Relaxed surfaces of NaNbN2 (C2/c)

Miller indices refer to the conventional cell with roughly a = 11.4 Å, b = 3.2 Å, c = 5.5 Å, beta = 99.6°. A slab's termination, or an adsorbate's site, needn't be the most stable one. Unless it was free, the lattice is the bulk crystal's, which may come from another functional.

A (101) slab (16 N, 8 Na and 8 Nb atoms), relaxed in r2SCAN with the first 16 atoms held:
32
Lattice="3.151 0 0 0 13.4586 0 0 0 22.0463" pbc="T T F"
N 0.849 2.321 9.7
N 0.726 9.05 9.7
Na 2.363 0.384 9.878
Nb 2.193 3.749 9.878
Na 2.363 7.114 9.878
Nb 2.534 10.478 9.878
N 0.849 5.177 10.056
N 0.726 11.907 10.056
N 2.302 3.82 11.99
N 2.425 10.549 11.99
Na 0.788 1.884 12.168
Nb 0.958 5.248 12.168
Na 0.788 8.613 12.168
Nb 0.617 11.978 12.168
N 2.302 6.677 12.346
N 2.425 13.406 12.346
N 2.359 0.923 7.448
N 2.367 7.652 7.448
Na 0.726 5.595 7.455
Na 0.849 12.325 7.455
Nb 0.92 2.144 7.738
Nb 0.655 8.873 7.738
N 2.243 3.681 7.811
N 2.483 10.41 7.811
N 0.908 5.316 14.236
N 0.668 12.046 14.236
Nb 2.496 0.124 14.308
Nb 2.231 6.853 14.308
N 0.784 1.345 14.599
Na 2.425 3.402 14.591
N 0.792 8.075 14.599
Na 2.302 10.131 14.591

A (101) slab (16 N, 8 Na and 8 Nb atoms), relaxed in r2SCAN with the first 16 atoms held:
32
Lattice="3.151 0 0 0 13.4586 0 0 0 22.0463" pbc="T T F"
N 2.359 0.923 6.198
Na 0.726 5.595 6.205
N 2.367 7.652 6.198
Na 0.849 12.325 6.205
Nb 0.92 2.144 6.488
Nb 0.655 8.873 6.488
N 2.243 3.681 6.561
N 2.483 10.41 6.561
N 0.849 2.321 8.45
N 0.726 9.05 8.45
Na 2.363 0.384 8.628
Nb 2.193 3.749 8.628
Na 2.363 7.114 8.628
Nb 2.534 10.478 8.628
N 0.849 5.177 8.806
N 0.726 11.907 8.806
N 2.35 3.798 10.8
N 2.377 10.527 10.8
Na 0.825 1.858 10.894
Na 0.751 8.588 10.894
Nb 0.85 5.089 11.039
Nb 0.726 11.818 11.039
N 2.27 6.69 11.1
N 2.456 13.419 11.1
Nb 2.476 0.134 13.015
N 0.848 5.277 13.006
Nb 2.251 6.863 13.015
N 0.728 12.007 13.006
N 0.832 1.318 13.336
N 0.744 8.047 13.336
Na 2.408 3.347 13.429
Na 2.318 10.076 13.429
